Relaxed structures: F-43m ZnTe(110) on Fd-3m C(110)

1 cell of ZnTe(110) on 3 of C(110), with [1-10] along [1-1-2]; the film is strained by +1.3% and +1.3% in the plane and −0.7% along its normal. The learned potential PET-MAD placed the film on the substrate, for up to three pairs of terminations. DFT then relaxed up to 6 Å on each side of the interface, with the rest of the substrate held and the rest of the film rigid, and the same atoms of each slab alone.

The interface (66 C, 6 H, 9 Te and 9 Zn atoms), relaxed in r2SCAN+rVV10:
90
Lattice="2.5165 3.5588 0 -5.0329 3.5588 0 0 0 46.08" pbc="T T F"
H -0.001 1.197 6.864
H -3.775 3.25 6.864
H -1.259 3.25 6.864
H 1.258 3.25 6.864
H -2.518 4.755 6.864
H -0.001 4.755 6.864
C -2.517 1.797 7.775
C 0 1.797 7.775
C -1.258 2.65 7.775
C 1.258 2.65 7.775
C -2.517 5.356 7.775
C -1.258 6.209 7.775
C 0 0.886 9.004
C -3.775 3.561 9.003
C -1.259 3.561 9.003
C 1.258 3.561 9.003
C -2.517 4.444 9.004
C 0 4.444 9.004
C 0 1.778 10.26
C -1.259 2.669 10.259
C 1.258 2.669 10.259
C -2.516 5.337 10.26
C 0 5.337 10.26
C -1.259 6.228 10.259
C 0 0.89 11.514
C -3.775 3.559 11.514
C -1.258 3.559 11.514
C 1.258 3.559 11.514
C -2.517 4.449 11.514
C 0 4.449 11.514
C -2.516 1.779 12.772
C 0 1.779 12.772
C -3.775 2.669 12.772
C -1.258 2.669 12.772
C 1.258 2.669 12.772
C -2.517 5.338 12.772
C 0 0.89 14.03
C -3.775 3.559 14.03
C -1.258 3.559 14.03
C 1.258 3.559 14.03
C -2.517 4.449 14.03
C 0 4.449 14.03
C -2.516 1.779 15.289
C 0 1.779 15.289
C -3.775 2.669 15.289
C -1.258 2.669 15.289
C 1.258 2.669 15.289
C -2.517 5.338 15.289
C 0 0.89 16.547
C -3.775 3.559 16.547
C -1.258 3.559 16.547
C 1.258 3.559 16.547
C -2.517 4.449 16.547
C 0 4.449 16.547
C -2.518 1.783 17.813
C 0 1.773 17.796
C -1.252 2.666 17.81
C 1.254 2.664 17.805
C -2.512 5.339 17.81
C -1.258 6.227 17.804
C -0.006 0.879 19.04
C -3.767 3.567 19.051
C -1.256 3.558 19.103
C 1.255 3.594 19.083
C -2.513 4.414 19.085
C 0.002 4.461 19.097
C 1.269 2.554 20.188
C -2.534 5.444 20.205
C 0.019 1.75 20.275
C -1.213 2.609 20.335
C -3.806 2.696 20.308
C -2.556 1.859 20.361
Zn -4.428 4.026 21.702
Te -0.411 3.948 22.038
Zn -1.827 4.898 24.083
Te -4.26 3.951 24.228
Te -0.51 3.975 26.226
Zn -0.576 1.352 26.306
Te -4.276 3.965 28.371
Zn -1.775 4.866 28.372
Zn -0.517 1.307 30.508
Te -0.502 3.965 30.507
Te -4.276 3.965 32.643
Zn -1.775 4.866 32.643
Zn -0.525 1.314 34.752
Te -0.512 3.974 34.787
Te -4.269 3.964 36.884
Zn -1.766 4.863 36.972
Zn -0.899 1.585 38.484
Te -0.622 4.06 39.2

The strained slab of F-43m ZnTe(110) alone (9 Te and 9 Zn atoms), relaxed in r2SCAN+rVV10:
18
Lattice="2.5165 3.5588 0 -5.0329 3.5588 0 0 0 30.72" pbc="T T F"
Te -0.616 4.072 6.669
Zn -0.894 1.599 7.385
Zn -1.759 4.877 8.896
Te -4.262 3.977 8.984
Zn -0.519 1.326 11.115
Te -0.505 3.985 11.078
Te -4.267 3.975 13.222
Zn -1.766 4.876 13.223
Zn -0.507 1.317 15.359
Te -0.492 3.975 15.358
Te -4.267 3.975 17.494
Zn -1.766 4.876 17.494
Zn -0.515 1.324 19.603
Te -0.502 3.984 19.638
Te -4.26 3.974 21.735
Zn -1.756 4.873 21.823
Zn -0.889 1.595 23.335
Te -0.613 4.07 24.051
